Relaxed crystal structures

Ag2ReICl5 (Imma), relaxed in r2SCAN+rVV10:
{"group": "Imma", "cell": {"a": 8.365, "b": 9.034, "c": 12.901}, "sites": [["Re", "4a", 0, 0, 0], ["Ag", "4b", 0, 0, 0.5], ["Ag", "4d", 0.25, 0.25, 0.75], ["I", "4e", 0, 0.25, 0.6179], ["Cl", "4e", 0, 0.25, 0.9288], ["Cl", "16j", 0.1974, 0.0577, 0.1211]]}

Au2ReBr6 (P-1), relaxed in r2SCAN+rVV10:
{"group": "P-1", "cell": {"a": 6.557, "b": 6.847, "c": 7.112, "alpha": 88.86, "beta": 63.09, "gamma": 65.83}, "sites": [["Au", "2i", 0.4988, 0.592, 0.2106], ["Re", "1a", 0, 0, 0], ["Br", "2i", 0.0579, 0.8041, 0.2911], ["Br", "2i", 0.102, 0.6449, 0.7893], ["Br", "2i", 0.4523, 0.9267, 0.7868]]}

Li2ReI6 (R32), relaxed in r2SCAN+rVV10:
{"group": "R32", "cell": {"a": 7.216, "c": 39.702}, "sites": [["Re", "6c", 0, 0, 0.0452], ["Li", "6c", 0, 0, 0.4602], ["Li", "6c", 0, 0, 0.1948], ["I", "9d", 0.2965, 0, 0], ["I", "9e", 0.3214, 0, 0.5], ["I", "18f", 0.6845, 0.0057, 0.0796]]}

K2ReBr6 (Fm-3m), relaxed in HSE06+D3:
{"group": "Fm-3m", "cell": {"a": 10.219}, "sites": [["K", "8c", 0.25, 0.25, 0.25], ["Re", "4a", 0, 0, 0], ["Br", "24e", 0.2444, 0, 0]]}

Ag2ReI6 (I4/mmm), relaxed in r2SCAN+rVV10:
{"group": "I4/mmm", "cell": {"a": 8.226, "c": 10.677}, "sites": [["Re", "2a", 0, 0, 0], ["Ag", "4c", 0, 0.5, 0], ["I", "8h", 0.2367, 0.2367, 0], ["I", "4e", 0, 0, 0.2514]]}
